Relaxed surfaces of Fe3Ga (Fm-3m)

Miller indices refer to the conventional cell with roughly a = 5.8 Å. A slab's termination, or an adsorbate's site, needn't be the most stable one. Unless it was free, the lattice is the bulk crystal's, which may come from another functional.

A (110) slab (15 Fe and 5 Ga atoms, net moment 39.5 μB), relaxed in r2SCAN:
20
Lattice="4.0972 0 0 0 5.7943 0 0 0 22.3344" pbc="T T F"
Ga 0 2.897 6.974
Fe 2.049 1.404 7.054
Fe 2.049 4.39 7.054
Fe 0 0 7.237
Fe 0 1.472 9.12
Fe 2.049 2.897 9.112
Fe 0 4.323 9.12
Ga 2.049 0 9.16
Fe 0 0 11.167
Fe 2.049 1.463 11.167
Ga 0 2.897 11.167
Fe 2.049 4.331 11.167
Ga 2.049 0 13.174
Fe 0 1.472 13.214
Fe 2.049 2.897 13.223
Fe 0 4.323 13.214
Fe 0 0 15.097
Fe 2.049 1.404 15.28
Fe 2.049 4.39 15.28
Ga 0 2.897 15.36

A (311) slab (36 Fe and 12 Ga atoms, net moment 95.2 μB), relaxed in r2SCAN:
48
Lattice="7.0966 0 0 2.3655 7.8455 0 0 0 24.6223" pbc="T T F"
Ga 2.538 3.536 7.172
Fe 3.59 7.445 7.319
Fe 7.322 4.255 7.789
Fe 3.469 1.112 8.087
Fe 4.713 4.957 8.052
Fe 1.172 1.851 8.353
Fe 2.351 5.643 8.454
Ga 5.863 2.356 8.575
Ga 7.107 6.6 8.611
Fe 3.665 3.181 9.325
Fe 4.731 7.117 9.264
Fe 7.044 0.031 9.62
Fe 1.322 3.873 9.851
Fe 6.022 4.622 10.044
Fe 4.693 0.734 10.134
Ga 2.316 1.45 10.551
Ga 3.633 5.299 10.655
Fe 7.034 2.144 10.901
Fe 8.283 6.08 10.936
Fe 4.779 2.875 11.509
Fe 5.91 6.758 11.473
Fe 3.484 7.493 11.78
Fe 2.422 3.543 11.963
Ga 5.876 0.373 12.32
Ga 7.134 4.263 12.302
Fe 3.492 1.093 12.659
Fe 4.795 4.988 12.842
Fe 1.135 1.761 13.114
Fe 2.37 5.723 13.15
Fe 5.976 2.492 13.721
Fe 7.093 6.401 13.686
Ga 4.647 7.183 13.967
Ga 3.598 3.186 14.071
Fe 1.221 3.902 14.489
Fe 6.989 0.014 14.579
Fe 4.592 0.763 14.771
Fe 5.966 4.605 15.002
Fe 2.249 1.455 15.297
Fe 3.549 5.364 15.358
Ga 7.148 2.28 16.047
Ga 8.269 5.882 16.011
Fe 5.928 6.838 16.169
Fe 4.741 2.785 16.269
Fe 2.445 3.524 16.536
Fe 3.566 7.525 16.57
Fe 5.689 0.381 16.833
Fe 4.69 5.036 17.304
Ga 3.376 1.1 17.45

A (100) slab (24 Fe and 8 Ga atoms, net moment 62.8 μB), relaxed in r2SCAN:
32
Lattice="4.0972 0 0 0 8.1944 0 0 0 25.7286" pbc="T T F"
Fe 2.049 8.047 7.203
Fe 0 6.662 7.461
Ga 2.049 5.593 8.102
Fe 0 0.537 8.466
Ga 2.049 2.104 8.579
Fe 0 4.029 8.583
Fe 2.049 7.9 9.642
Fe 0 6.158 9.816
Fe 2.049 4.106 10.015
Fe 0 2.219 10.09
Ga 0 0.016 11.29
Fe 2.049 2.027 11.432
Fe 2.049 6.12 11.447
Ga 0 4.219 11.48
Fe 0 2.029 12.849
Fe 2.049 0.019 12.88
Fe 2.049 4 12.864
Fe 0 6.243 12.865
Ga 2.049 6.024 14.249
Fe 0 0.022 14.297
Fe 0 4.123 14.282
Ga 2.049 2.032 14.439
Fe 2.049 8.024 15.639
Fe 0 6.137 15.714
Fe 2.049 4.085 15.913
Fe 0 2.343 16.087
Fe 2.049 6.214 17.145
Ga 0 8.139 17.15
Fe 2.049 1.511 17.262
Ga 0 4.65 17.627
Fe 2.049 3.581 18.267
Fe 0 2.196 18.525

A (331) slab (48 Fe and 16 Ga atoms, net moment 126.7 μB), relaxed in r2SCAN:
64
Lattice="4.0972 0 0 0 17.8593 0 0 0 24.7745" pbc="T T F"
Fe 0 17.795 7.268
Fe 2.049 16.336 7.484
Ga 2.049 5.93 7.602
Fe 0 7.36 7.632
Ga 0 14.951 7.669
Fe 0 4.682 8.136
Fe 2.049 13.554 8.055
Fe 2.049 3.342 8.533
Fe 0 12.271 8.603
Fe 2.049 10.894 8.69
Ga 2.049 0.599 8.778
Fe 0 1.985 8.805
Ga 0 9.494 8.957
Fe 2.049 7.98 9.172
Fe 0 16.934 9.408
Fe 2.049 15.471 9.734
Fe 0 6.535 9.829
Fe 2.049 5.162 10.095
Fe 0 14.137 10.099
Ga 2.049 12.711 10.424
Ga 0 3.785 10.504
Fe 2.049 2.301 10.716
Fe 0 11.252 10.783
Fe 2.049 9.837 11.026
Fe 0 0.936 11.11
Fe 2.049 17.418 11.245
Fe 0 8.495 11.358
Ga 2.049 7.105 11.645
Ga 0 16.044 11.751
Fe 2.049 14.605 12.03
Fe 0 5.688 12.116
Fe 2.049 4.213 12.39
Fe 0 13.177 12.384
Fe 0 2.784 12.744
Fe 2.049 11.702 12.659
Ga 2.049 1.345 13.024
Ga 0 10.284 13.129
Fe 2.049 8.894 13.416
Fe 0 17.831 13.529
Fe 0 7.552 13.749
Fe 2.049 16.453 13.664
Fe 2.049 6.137 13.991
Fe 0 15.088 14.058
Ga 2.049 13.605 14.271
Ga 0 4.678 14.35
Fe 2.049 3.253 14.676
Fe 0 12.227 14.679
Fe 2.049 10.854 14.945
Fe 0 1.918 15.04
Fe 2.049 0.455 15.366
Fe 0 9.41 15.603
Ga 2.049 7.895 15.817
Fe 2.049 15.404 15.969
Ga 0 16.79 15.997
Fe 0 6.495 16.085
Fe 2.049 5.119 16.172
Fe 0 14.047 16.242
Fe 2.049 12.707 16.639
Fe 0 3.835 16.72
Ga 2.049 2.439 17.105
Fe 2.049 10.029 17.143
Ga 0 11.46 17.173
Fe 0 1.053 17.29
Fe 2.049 17.453 17.507

A (210) slab (24 Fe and 8 Ga atoms, net moment 63.7 μB), relaxed in r2SCAN with the first 12 atoms held:
32
Lattice="5.7943 0 0 -2.8972 6.4782 0 0 0 23.8574" pbc="T T F"
Fe 0 5.183 10.309
Ga 2.897 5.183 10.309
Fe -1.449 3.239 10.957
Fe 1.449 3.239 10.957
Fe 0 1.296 11.605
Ga 2.897 1.296 11.605
Fe -1.449 5.83 12.253
Fe 1.449 5.83 12.253
Ga 0 3.887 12.9
Fe 2.897 3.887 12.9
Fe 1.449 1.943 13.548
Fe 4.346 1.943 13.548
Fe 1.572 2.129 7.179
Fe 4.222 2.129 7.179
Ga 0 6.463 7.564
Fe 0 0.207 7.771
Fe -1.529 4.546 8.227
Fe 1.529 4.546 8.227
Ga 0 2.677 9.035
Fe 2.897 2.631 9.109
Fe 1.457 0.649 9.629
Fe 4.337 0.649 9.629
Fe 0 6.474 14.167
Ga 2.897 6.458 14.152
Fe -1.458 4.506 14.837
Fe 1.458 4.506 14.837
Fe 0 2.59 15.419
Ga 2.897 2.588 15.608
Fe 1.408 0.635 16.128
Fe 4.387 0.635 16.128
Fe 2.897 5.195 16.608
Ga 0 5.188 16.697

A (211) slab (27 Fe and 9 Ga atoms, net moment 70.2 μB), relaxed in r2SCAN:
36
Lattice="4.0972 0 0 0 10.0361 0 0 0 23.6021" pbc="T T F"
Ga 0 4.862 7.164
Fe 0 7.348 7.248
Fe 0 9.752 7.248
Fe 0 2.432 7.414
Ga 2.049 1.192 7.962
Fe 2.049 3.756 8.226
Fe 2.049 6.322 8.225
Fe 2.049 8.739 8.189
Fe 0 0.832 9.38
Fe 0 5.838 9.477
Fe 0 3.362 9.586
Ga 0 8.353 9.552
Fe 2.049 2.404 10.545
Ga 2.049 4.912 10.604
Fe 2.049 7.429 10.633
Fe 2.049 9.964 10.62
Ga 0 1.673 11.801
Fe 0 4.178 11.821
Fe 0 6.691 11.801
Fe 0 9.204 11.781
Fe 2.049 3.417 12.982
Fe 2.049 5.952 12.969
Ga 2.049 8.47 12.998
Fe 2.049 0.942 13.057
Ga 0 5.028 14.05
Fe 0 10.02 14.016
Fe 0 7.544 14.126
Fe 0 2.513 14.222
Fe 2.049 4.643 15.413
Fe 2.049 7.06 15.377
Fe 2.049 9.625 15.376
Ga 2.049 2.153 15.64
Fe 0 0.913 16.188
Fe 0 3.629 16.354
Fe 0 6.033 16.354
Ga 0 8.52 16.438
